Relaxed structures from a DFT study of the aqueous cleavage of the Si-O bond of Si(CH=CH2)(OH)2-OSiH3 (a cluster model of a low-k film or a silane's monolayer) by HF2⁻; 3 further explicit waters

They can include metastable forms and fragments. Learned potentials proposed many of the starting structures.

The reactants' complex (2 C, 2 F, 15 H, 6 O and 2 Si atoms, charge -1, singlet), relaxed in B3LYP-D4 in a continuum of water:
27
pbc="F F F"
C -1.247 1.151 -3.625
C -0.805 1.675 -2.471
Si -0.407 0.687 -0.964
O 1.183 0.793 -0.545
O -1.363 1.206 0.253
O -0.637 -0.897 -1.3
Si -1.275 -2.361 -0.93
F 1.305 2.457 3.029
F 1.991 2.781 0.87
O 0.541 -1.843 2.601
O 2.281 -1.481 0.524
O -0.67 0.627 2.745
H -1.406 0.073 -3.743
H -1.471 1.771 -4.5
H -0.666 2.764 -2.417
H 1.499 1.584 -0.022
H -1.119 0.975 1.198
H -2.012 -2.297 0.356
H -0.18 -3.355 -0.82
H -2.203 -2.773 -2.011
H 1.642 2.623 1.994
H 1.157 -1.785 1.827
H -0.099 -2.533 2.367
H 2.224 -2.172 -0.152
H 1.916 -0.67 0.092
H -0.238 -0.263 2.719
H 0.058 1.264 2.924

The products' complex (2 C, 2 F, 15 H, 6 O and 2 Si atoms, charge -1, singlet), relaxed in B3LYP-D4 in a continuum of water:
27
pbc="F F F"
C -1.092 -1.139 -3.41
C -1.852 -1.318 -2.316
Si -2.129 -0.014 -1.041
O -2.049 -0.61 0.477
O -1.234 1.315 -1.287
O 1.267 1.012 1.759
Si 2.612 1.433 2.623
F -3.663 0.499 -1.159
F 1.231 1.191 -0.735
O -1.432 1.404 2.466
O 1.569 -1.391 -1.157
O 0.273 -1.595 1.281
H -0.943 -1.934 -4.15
H -0.585 -0.189 -3.611
H -2.332 -2.295 -2.171
H -1.195 -1.049 0.778
H -1.822 0.756 1.848
H 2.952 2.865 2.422
H 3.783 0.609 2.225
H 2.297 1.192 4.05
H -0.245 1.29 -1.08
H 1.273 1.12 0.743
H -0.472 1.331 2.281
H 0.916 -1.638 -1.83
H 1.481 -0.405 -1.074
H 0.634 -0.758 1.645
H 0.758 -1.683 0.424

An intermediate (2 C, 2 F, 15 H, 6 O and 2 Si atoms, charge -1, singlet), relaxed in B3LYP-D4 in a continuum of water:
27
pbc="F F F"
C -2.485 -2.138 1.777
C -2.377 -0.888 1.3
Si -0.946 -0.205 0.297
O -0.929 -0.344 -1.397
O 0.227 0.77 1.061
O 0.083 -1.587 0.407
Si 1.269 -2.124 1.377
F -1.91 1.325 0.064
F 1.801 3.374 -1.434
O -1 3.46 -1.387
O 2.365 1.224 -0.562
O 1.573 -0.521 -2.466
H -3.359 -2.466 2.353
H -1.71 -2.892 1.61
H -3.21 -0.204 1.513
H -1.439 0.349 -1.841
H -0.078 1.676 1.219
H 0.992 -1.861 2.817
H 2.584 -1.51 1.051
H 1.399 -3.595 1.201
H 0.643 -0.543 -2.123
H -1.296 2.692 -0.856
H -0.024 3.412 -1.385
H 2.201 0.56 -1.287
H 1.654 1.03 0.104
H 1.907 -1.423 -2.352
H 2.063 2.43 -1.059
